Relaxed structures from a DFT study of hexafluorobutadiene adsorbed on Ru(0001), with a quarter layer of O in hcp hollows (2×2)

They can include metastable forms and reference structures, such as a clean host or a free molecule. Learned potentials proposed many of the starting structures, and made any amorphous part.

A slab (C4F6O4Ru64), relaxed in r2SCAN+rVV10 with the first 32 atoms held:
78
Lattice="10.788 0 0 -5.394 9.3427 0 0 0 28" pbc="T T F"
Ru 0 1.557 5
Ru 2.697 1.557 5
Ru 5.394 1.557 5
Ru 8.091 1.557 5
Ru -1.349 3.893 5
Ru 1.349 3.893 5
Ru 4.045 3.893 5
Ru 6.743 3.893 5
Ru -2.697 6.229 5
Ru 0 6.229 5
Ru 2.697 6.229 5
Ru 5.394 6.229 5
Ru -4.045 8.564 5
Ru -1.349 8.564 5
Ru 1.349 8.564 5
Ru 4.045 8.564 5
Ru 1.349 0.779 7.126
Ru 4.045 0.779 7.126
Ru 6.743 0.779 7.126
Ru 9.44 0.779 7.126
Ru 0 3.114 7.126
Ru 2.697 3.114 7.126
Ru 5.394 3.114 7.126
Ru 8.091 3.114 7.126
Ru -1.349 5.45 7.126
Ru 1.349 5.45 7.126
Ru 4.045 5.45 7.126
Ru 6.743 5.45 7.126
Ru -2.697 7.786 7.126
Ru 0 7.786 7.126
Ru 2.697 7.786 7.126
Ru 5.394 7.786 7.126
Ru 5.401 1.543 9.218
Ru 0.003 1.562 9.232
Ru -1.329 3.905 9.234
Ru -2.682 6.225 9.225
Ru 2.697 6.226 9.219
Ru -4.017 8.56 9.239
Ru 4.02 8.558 9.248
Ru 2.712 1.545 9.258
Ru 8.096 1.544 9.252
Ru 1.335 3.9 9.26
Ru 4.06 3.896 9.289
Ru 6.73 3.896 9.263
Ru 0.011 6.193 9.27
Ru 5.397 6.207 9.294
Ru -1.368 8.583 9.266
Ru 1.377 8.578 9.277
Ru 1.355 0.733 11.288
Ru 9.443 0.735 11.298
Ru 2.673 3.094 11.28
Ru 8.131 3.091 11.3
Ru -1.268 5.435 11.346
Ru 1.286 5.429 11.344
Ru 0.001 7.79 11.269
Ru 2.681 7.848 11.349
Ru 5.402 7.805 11.261
Ru -2.684 7.866 11.338
Ru 3.956 0.725 11.352
Ru 6.836 0.719 11.359
Ru 5.397 3.191 11.363
Ru 4.129 5.388 11.373
Ru 6.663 5.393 11.366
Ru 0.025 3.145 11.477
O 5.392 1.53 12.462
O 2.705 6.213 12.491
O -2.705 6.252 12.465
O 0 0.325 12.972
C 8.464 2.979 13.366
C 0.319 2.662 13.548
C -0.889 3.428 13.474
F 8.286 1.719 13.893
C 0.397 1.172 13.952
F -0.785 4.683 13.986
F 7.669 3.801 14.104
F 1.338 3.349 14.151
F 1.703 0.902 14.257
F -0.291 0.941 15.089

A slab (C4F6O4Ru64), relaxed in r2SCAN+rVV10 with the first 32 atoms held:
78
Lattice="10.788 0 0 -5.394 9.3427 0 0 0 28" pbc="T T F"
Ru 0 1.557 5
Ru 2.697 1.557 5
Ru 5.394 1.557 5
Ru 8.091 1.557 5
Ru -1.349 3.893 5
Ru 1.349 3.893 5
Ru 4.045 3.893 5
Ru 6.743 3.893 5
Ru -2.697 6.229 5
Ru 0 6.229 5
Ru 2.697 6.229 5
Ru 5.394 6.229 5
Ru -4.045 8.564 5
Ru -1.349 8.564 5
Ru 1.349 8.564 5
Ru 4.045 8.564 5
Ru 1.349 0.779 7.126
Ru 4.045 0.779 7.126
Ru 6.743 0.779 7.126
Ru 9.44 0.779 7.126
Ru 0 3.114 7.126
Ru 2.697 3.114 7.126
Ru 5.394 3.114 7.126
Ru 8.091 3.114 7.126
Ru -1.349 5.45 7.126
Ru 1.349 5.45 7.126
Ru 4.045 5.45 7.126
Ru 6.743 5.45 7.126
Ru -2.697 7.786 7.126
Ru 0 7.786 7.126
Ru 2.697 7.786 7.126
Ru 5.394 7.786 7.126
Ru 0.008 1.546 9.224
Ru 2.7 1.538 9.233
Ru 8.096 1.528 9.239
Ru 4.06 3.907 9.218
Ru -2.696 6.227 9.22
Ru 2.715 6.23 9.224
Ru -1.358 8.549 9.233
Ru 1.374 8.55 9.237
Ru 5.41 1.568 9.251
Ru -1.323 3.901 9.275
Ru 1.334 3.897 9.273
Ru 6.707 3.903 9.277
Ru 0.007 6.194 9.282
Ru 5.404 6.185 9.283
Ru -4.014 8.58 9.272
Ru 4.017 8.579 9.269
Ru 8.072 3.093 11.25
Ru 4.065 0.731 11.293
Ru 9.359 0.723 11.343
Ru 2.785 3.091 11.259
Ru 0.009 7.796 11.266
Ru 5.398 7.791 11.269
Ru -2.698 7.867 11.344
Ru 1.442 0.725 11.361
Ru 6.768 0.734 11.36
Ru 0.008 3.194 11.351
Ru -1.255 5.402 11.365
Ru 1.275 5.398 11.364
Ru 4.152 5.441 11.361
Ru 6.682 5.447 11.362
Ru 2.7 7.884 11.356
Ru 5.4 3.182 11.572
O -0.019 1.547 12.452
O -2.669 6.232 12.487
O 2.7 6.234 12.462
O 3.715 3.1 13.12
C 4.604 0.886 13.341
C 6.397 2.678 13.346
C 6.094 1.209 13.362
F 7.837 2.838 13.407
F 2.37 1.472 13.889
C 3.659 1.967 13.885
F -0.997 9.053 14.035
F 6.757 0.541 14.367
F 6.03 3.414 14.408
F 3.898 2.261 15.177

A slab (C4F6O4Ru64), relaxed in r2SCAN+rVV10 with the first 32 atoms held:
78
Lattice="10.788 0 0 -5.394 9.3427 0 0 0 28" pbc="T T F"
Ru 0 1.557 5
Ru 2.697 1.557 5
Ru 5.394 1.557 5
Ru 8.091 1.557 5
Ru -1.349 3.893 5
Ru 1.349 3.893 5
Ru 4.045 3.893 5
Ru 6.743 3.893 5
Ru -2.697 6.229 5
Ru 0 6.229 5
Ru 2.697 6.229 5
Ru 5.394 6.229 5
Ru -4.045 8.564 5
Ru -1.349 8.564 5
Ru 1.349 8.564 5
Ru 4.045 8.564 5
Ru 1.349 0.779 7.126
Ru 4.045 0.779 7.126
Ru 6.743 0.779 7.126
Ru 9.44 0.779 7.126
Ru 0 3.114 7.126
Ru 2.697 3.114 7.126
Ru 5.394 3.114 7.126
Ru 8.091 3.114 7.126
Ru -1.349 5.45 7.126
Ru 1.349 5.45 7.126
Ru 4.045 5.45 7.126
Ru 6.743 5.45 7.126
Ru -2.697 7.786 7.126
Ru 0 7.786 7.126
Ru 2.697 7.786 7.126
Ru 5.394 7.786 7.126
Ru 8.103 1.528 9.246
Ru 0.007 1.554 9.235
Ru 2.691 1.554 9.247
Ru 5.413 1.56 9.223
Ru 4.045 3.91 9.233
Ru 6.732 3.909 9.234
Ru -2.685 6.228 9.235
Ru 2.711 6.231 9.221
Ru -1.356 8.546 9.238
Ru 1.376 8.554 9.244
Ru -1.317 3.901 9.282
Ru 1.348 3.898 9.294
Ru 0.009 6.197 9.291
Ru 5.393 6.197 9.275
Ru -4.012 8.575 9.256
Ru 4.013 8.58 9.283
Ru 1.408 0.715 11.35
Ru 4.078 0.767 11.252
Ru 2.761 3.07 11.334
Ru 8.069 3.101 11.267
Ru 5.44 3.169 11.308
Ru 6.672 5.429 11.329
Ru 0.009 7.805 11.276
Ru 5.383 7.783 11.263
Ru 6.755 0.744 11.367
Ru 9.348 0.729 11.354
Ru 0.005 3.207 11.361
Ru -1.254 5.396 11.367
Ru 1.278 5.402 11.37
Ru 4.135 5.409 11.354
Ru -2.712 7.862 11.365
Ru 2.693 7.88 11.368
O -0.037 1.582 12.462
O -2.682 6.179 12.468
O 2.709 6.223 12.48
F -3.568 8.871 13.061
C 4.487 0.816 13.32
C 5.941 1.285 13.309
C 6.056 2.775 13.254
F 7.462 3.09 13.447
O 2.887 2.644 13.486
F -0.923 8.898 13.899
C 3.446 1.67 13.968
F 5.481 3.421 14.305
F 6.633 0.745 14.377
F 3.088 1.295 15.172

A slab (C4F6O4Ru64), relaxed in rev-vdW-DF2 with the first 32 atoms held:
78
Lattice="10.8452 0 0 -5.4226 9.3922 0 0 0 28.1484" pbc="T T F"
Ru 0 1.565 5.027
Ru 2.711 1.565 5.027
Ru 5.423 1.565 5.027
Ru 8.134 1.565 5.027
Ru -1.356 3.914 5.027
Ru 1.356 3.914 5.027
Ru 4.066 3.914 5.027
Ru 6.779 3.914 5.027
Ru -2.711 6.262 5.027
Ru 0 6.262 5.027
Ru 2.711 6.262 5.027
Ru 5.423 6.262 5.027
Ru -4.066 8.609 5.027
Ru -1.356 8.609 5.027
Ru 1.356 8.609 5.027
Ru 4.066 8.609 5.027
Ru 1.356 0.783 7.164
Ru 4.066 0.783 7.164
Ru 6.779 0.783 7.164
Ru 9.49 0.783 7.164
Ru 0 3.131 7.164
Ru 2.711 3.131 7.164
Ru 5.423 3.131 7.164
Ru 8.134 3.131 7.164
Ru -1.356 5.479 7.164
Ru 1.356 5.479 7.164
Ru 4.066 5.479 7.164
Ru 6.779 5.479 7.164
Ru -2.711 7.827 7.164
Ru 0 7.827 7.164
Ru 2.711 7.827 7.164
Ru 5.423 7.827 7.164
Ru 0.002 1.572 9.281
Ru 2.724 1.555 9.305
Ru 5.429 1.553 9.268
Ru 8.139 1.554 9.302
Ru -1.339 3.924 9.286
Ru 1.342 3.919 9.309
Ru 4.08 3.916 9.336
Ru 6.767 3.916 9.312
Ru 0.011 6.228 9.315
Ru 5.426 6.242 9.342
Ru -2.698 6.258 9.273
Ru 2.711 6.259 9.268
Ru -4.041 8.605 9.287
Ru -1.374 8.627 9.312
Ru 1.382 8.623 9.323
Ru 4.043 8.603 9.297
Ru 1.359 0.741 11.346
Ru 2.688 3.109 11.341
Ru 0.001 7.83 11.329
Ru 5.43 7.843 11.324
Ru 3.98 0.73 11.411
Ru 6.867 0.723 11.417
Ru 9.496 0.743 11.359
Ru 8.175 3.108 11.368
Ru 5.425 3.207 11.422
Ru 4.148 5.418 11.432
Ru 6.701 5.424 11.425
Ru -1.277 5.468 11.4
Ru 1.292 5.46 11.404
Ru -2.698 7.906 11.398
Ru 2.694 7.889 11.409
Ru 0.025 3.161 11.546
O 5.419 1.542 12.529
O -2.719 6.285 12.532
O 2.72 6.246 12.558
O 0.006 0.321 13.033
C 8.519 2.998 13.445
C 0.325 2.662 13.627
C -0.883 3.442 13.555
C 0.398 1.166 14.031
F 8.329 1.73 13.977
F -0.77 4.695 14.095
F 1.356 3.345 14.236
F 7.718 3.829 14.185
F 1.709 0.882 14.351
F -0.31 0.926 15.167

A slab (C4F6O4Ru64), relaxed in vdW-DF2 with the first 32 atoms held:
78
Lattice="11.1785 0 0 -5.5893 9.6809 0 0 0 29.0136" pbc="T T F"
Ru 0 1.613 5.181
Ru 2.795 1.613 5.181
Ru 5.589 1.613 5.181
Ru 8.384 1.613 5.181
Ru -1.398 4.034 5.181
Ru 1.398 4.034 5.181
Ru 4.191 4.034 5.181
Ru 6.987 4.034 5.181
Ru -2.795 6.455 5.181
Ru 0 6.455 5.181
Ru 2.795 6.455 5.181
Ru 5.589 6.455 5.181
Ru -4.191 8.874 5.181
Ru -1.398 8.874 5.181
Ru 1.398 8.874 5.181
Ru 4.191 8.874 5.181
Ru 1.398 0.807 7.384
Ru 4.191 0.807 7.384
Ru 6.987 0.807 7.384
Ru 9.782 0.807 7.384
Ru 0 3.227 7.384
Ru 2.795 3.227 7.384
Ru 5.589 3.227 7.384
Ru 8.384 3.227 7.384
Ru -1.398 5.647 7.384
Ru 1.398 5.647 7.384
Ru 4.191 5.647 7.384
Ru 6.987 5.647 7.384
Ru -2.795 8.068 7.384
Ru 0 8.068 7.384
Ru 2.795 8.068 7.384
Ru 5.589 8.068 7.384
Ru 5.595 1.602 9.544
Ru -2.782 6.451 9.549
Ru 2.793 6.452 9.544
Ru 0.003 1.624 9.57
Ru 2.805 1.6 9.593
Ru 8.39 1.599 9.592
Ru -1.376 4.046 9.575
Ru 1.377 4.04 9.598
Ru 4.208 4.036 9.626
Ru 6.973 4.035 9.604
Ru 0.013 6.416 9.604
Ru 5.593 6.426 9.628
Ru -4.163 8.872 9.571
Ru -1.423 8.896 9.601
Ru 1.429 8.891 9.613
Ru 4.165 8.867 9.579
Ru 1.41 0.761 11.703
Ru 9.777 0.758 11.704
Ru 2.764 3.205 11.679
Ru 8.435 3.204 11.723
Ru -1.306 5.638 11.746
Ru -0.001 8.076 11.668
Ru 5.594 8.073 11.653
Ru 4.079 0.75 11.768
Ru 7.096 0.738 11.771
Ru 5.587 3.316 11.777
Ru 1.318 5.617 11.759
Ru 4.285 5.577 11.785
Ru 6.893 5.584 11.778
Ru -2.79 8.171 11.751
Ru 2.782 8.152 11.762
Ru 0.024 3.292 11.929
O 5.586 1.582 12.86
O 2.797 6.445 12.89
O -2.8 6.484 12.861
O 0.025 0.435 13.46
C 8.797 3.099 13.852
C -0.944 3.543 14.039
C 0.271 2.793 14.111
F 8.598 1.802 14.383
C 0.385 1.278 14.462
F -0.856 4.826 14.549
F 7.953 3.928 14.59
F 1.301 3.506 14.725
F 1.731 1.03 14.795
F -0.324 0.998 15.621

A slab (C4F6O4Ru64), relaxed in rev-vdW-DF2 with the first 32 atoms held:
78
Lattice="10.8452 0 0 -5.4226 9.3922 0 0 0 28.1484" pbc="T T F"
Ru 0 1.565 5.027
Ru 2.711 1.565 5.027
Ru 5.423 1.565 5.027
Ru 8.134 1.565 5.027
Ru -1.356 3.914 5.027
Ru 1.356 3.914 5.027
Ru 4.066 3.914 5.027
Ru 6.779 3.914 5.027
Ru -2.711 6.262 5.027
Ru 0 6.262 5.027
Ru 2.711 6.262 5.027
Ru 5.423 6.262 5.027
Ru -4.066 8.609 5.027
Ru -1.356 8.609 5.027
Ru 1.356 8.609 5.027
Ru 4.066 8.609 5.027
Ru 1.356 0.783 7.164
Ru 4.066 0.783 7.164
Ru 6.779 0.783 7.164
Ru 9.49 0.783 7.164
Ru 0 3.131 7.164
Ru 2.711 3.131 7.164
Ru 5.423 3.131 7.164
Ru 8.134 3.131 7.164
Ru -1.356 5.479 7.164
Ru 1.356 5.479 7.164
Ru 4.066 5.479 7.164
Ru 6.779 5.479 7.164
Ru -2.711 7.827 7.164
Ru 0 7.827 7.164
Ru 2.711 7.827 7.164
Ru 5.423 7.827 7.164
Ru 8.145 1.538 9.295
Ru 0.007 1.562 9.285
Ru 2.706 1.562 9.297
Ru 5.441 1.568 9.273
Ru -1.326 3.921 9.328
Ru 1.356 3.918 9.342
Ru 4.065 3.93 9.283
Ru 6.769 3.93 9.283
Ru 0.008 6.232 9.337
Ru 5.42 6.23 9.32
Ru -2.7 6.262 9.284
Ru 2.724 6.263 9.27
Ru -4.036 8.62 9.303
Ru -1.363 8.592 9.288
Ru 1.379 8.6 9.292
Ru 4.035 8.626 9.327
Ru 4.1 0.772 11.319
Ru 8.114 3.118 11.326
Ru 0.01 7.846 11.337
Ru 5.408 7.822 11.322
Ru 1.411 0.718 11.409
Ru 9.399 0.733 11.412
Ru 6.784 0.752 11.427
Ru 2.776 3.087 11.397
Ru 0.004 3.223 11.419
Ru 5.471 3.182 11.368
Ru -1.262 5.426 11.425
Ru 1.286 5.433 11.429
Ru 4.155 5.441 11.413
Ru 6.708 5.461 11.387
Ru -2.728 7.901 11.424
Ru 2.707 7.92 11.426
O -0.04 1.594 12.528
O -2.694 6.21 12.534
O 2.72 6.256 12.547
F -3.592 8.917 13.134
C 6.093 2.793 13.324
C 4.512 0.832 13.396
C 5.974 1.298 13.382
F 7.513 3.11 13.523
O 2.905 2.674 13.552
C 3.476 1.702 14.045
F -0.935 8.959 13.988
F 5.514 3.451 14.38
F 6.675 0.752 14.454
F 3.129 1.348 15.273

A slab (C4F6O4Ru64), relaxed in vdW-DF2 with the first 32 atoms held:
78
Lattice="11.1785 0 0 -5.5893 9.6809 0 0 0 29.0136" pbc="T T F"
Ru 0 1.613 5.181
Ru 2.795 1.613 5.181
Ru 5.589 1.613 5.181
Ru 8.384 1.613 5.181
Ru -1.398 4.034 5.181
Ru 1.398 4.034 5.181
Ru 4.191 4.034 5.181
Ru 6.987 4.034 5.181
Ru -2.795 6.455 5.181
Ru 0 6.455 5.181
Ru 2.795 6.455 5.181
Ru 5.589 6.455 5.181
Ru -4.191 8.874 5.181
Ru -1.398 8.874 5.181
Ru 1.398 8.874 5.181
Ru 4.191 8.874 5.181
Ru 1.398 0.807 7.384
Ru 4.191 0.807 7.384
Ru 6.987 0.807 7.384
Ru 9.782 0.807 7.384
Ru 0 3.227 7.384
Ru 2.795 3.227 7.384
Ru 5.589 3.227 7.384
Ru 8.384 3.227 7.384
Ru -1.398 5.647 7.384
Ru 1.398 5.647 7.384
Ru 4.191 5.647 7.384
Ru 6.987 5.647 7.384
Ru -2.795 8.068 7.384
Ru 0 8.068 7.384
Ru 2.795 8.068 7.384
Ru 5.589 8.068 7.384
Ru 2.809 6.455 9.545
Ru 0.01 1.611 9.566
Ru 2.79 1.609 9.583
Ru 5.61 1.619 9.564
Ru 8.393 1.579 9.581
Ru -1.36 4.042 9.618
Ru 1.398 4.04 9.637
Ru 4.19 4.053 9.568
Ru 6.975 4.054 9.564
Ru 0.01 6.417 9.628
Ru 5.584 6.416 9.61
Ru -2.78 6.458 9.565
Ru -4.156 8.887 9.588
Ru -1.406 8.856 9.57
Ru 1.424 8.867 9.575
Ru 4.151 8.894 9.619
Ru 4.228 0.794 11.665
Ru 2.866 3.178 11.74
Ru 8.366 3.213 11.658
Ru 5.644 3.299 11.724
Ru 6.908 5.625 11.736
Ru 0.009 8.087 11.672
Ru 5.569 8.064 11.659
Ru 1.466 0.736 11.754
Ru 7 0.764 11.801
Ru 9.669 0.75 11.768
Ru 0.008 3.333 11.775
Ru -1.288 5.585 11.781
Ru 1.318 5.593 11.786
Ru 4.3 5.593 11.77
Ru -2.805 8.154 11.772
Ru 2.783 8.185 11.785
O -0.047 1.64 12.862
O -2.778 6.399 12.871
O 2.815 6.453 12.879
F -3.686 9.208 13.525
C 6.255 2.851 13.72
C 4.67 0.875 13.799
C 6.129 1.355 13.792
F 7.708 3.171 13.918
O 3.027 2.685 14.011
F -0.933 9.253 14.373
C 3.623 1.724 14.484
F 5.679 3.529 14.795
F 6.847 0.808 14.888
F 3.315 1.345 15.74

A slab (O4Ru64), relaxed in r2SCAN+rVV10 with the first 32 atoms held:
68
Lattice="10.788 0 0 -5.394 9.3427 0 0 0 24" pbc="T T F"
Ru 0 1.557 5
Ru 2.697 1.557 5
Ru 5.394 1.557 5
Ru 8.091 1.557 5
Ru -1.349 3.893 5
Ru 1.349 3.893 5
Ru 4.045 3.893 5
Ru 6.743 3.893 5
Ru -2.697 6.229 5
Ru 0 6.229 5
Ru 2.697 6.229 5
Ru 5.394 6.229 5
Ru -4.045 8.564 5
Ru -1.349 8.564 5
Ru 1.349 8.564 5
Ru 4.045 8.564 5
Ru 1.349 0.779 7.126
Ru 4.045 0.779 7.126
Ru 6.743 0.779 7.126
Ru 9.44 0.779 7.126
Ru 0 3.114 7.126
Ru 2.697 3.114 7.126
Ru 5.394 3.114 7.126
Ru 8.091 3.114 7.126
Ru -1.349 5.45 7.126
Ru 1.349 5.45 7.126
Ru 4.045 5.45 7.126
Ru 6.743 5.45 7.126
Ru -2.697 7.786 7.126
Ru 0 7.786 7.126
Ru 2.697 7.786 7.126
Ru 5.394 7.786 7.126
Ru 0.01 1.541 9.225
Ru 2.696 1.542 9.22
Ru 8.103 1.537 9.25
Ru -2.689 6.227 9.211
Ru 2.708 6.227 9.21
Ru 1.375 8.565 9.246
Ru 5.396 1.544 9.26
Ru -1.34 3.906 9.27
Ru 1.345 3.905 9.285
Ru 4.051 3.905 9.26
Ru 6.742 3.914 9.253
Ru 0.005 6.206 9.275
Ru 5.396 6.205 9.276
Ru -4.023 8.583 9.284
Ru -1.368 8.58 9.264
Ru 4.019 8.577 9.271
Ru 6.759 0.756 11.298
Ru 2.732 3.137 11.338
Ru 8.053 3.085 11.271
Ru 5.435 3.161 11.288
Ru -2.701 7.815 11.341
Ru 0 7.847 11.273
Ru 5.4 7.805 11.273
Ru 1.369 0.72 11.404
Ru 4.11 0.732 11.362
Ru 9.364 0.739 11.36
Ru -0.025 3.204 11.361
Ru -1.263 5.408 11.368
Ru 1.28 5.397 11.364
Ru 4.124 5.391 11.359
Ru 6.662 5.417 11.36
Ru 2.694 7.875 11.362
O -0.082 1.604 12.524
O -2.689 6.205 12.501
O 2.704 6.225 12.485
O 2.793 1.59 12.553
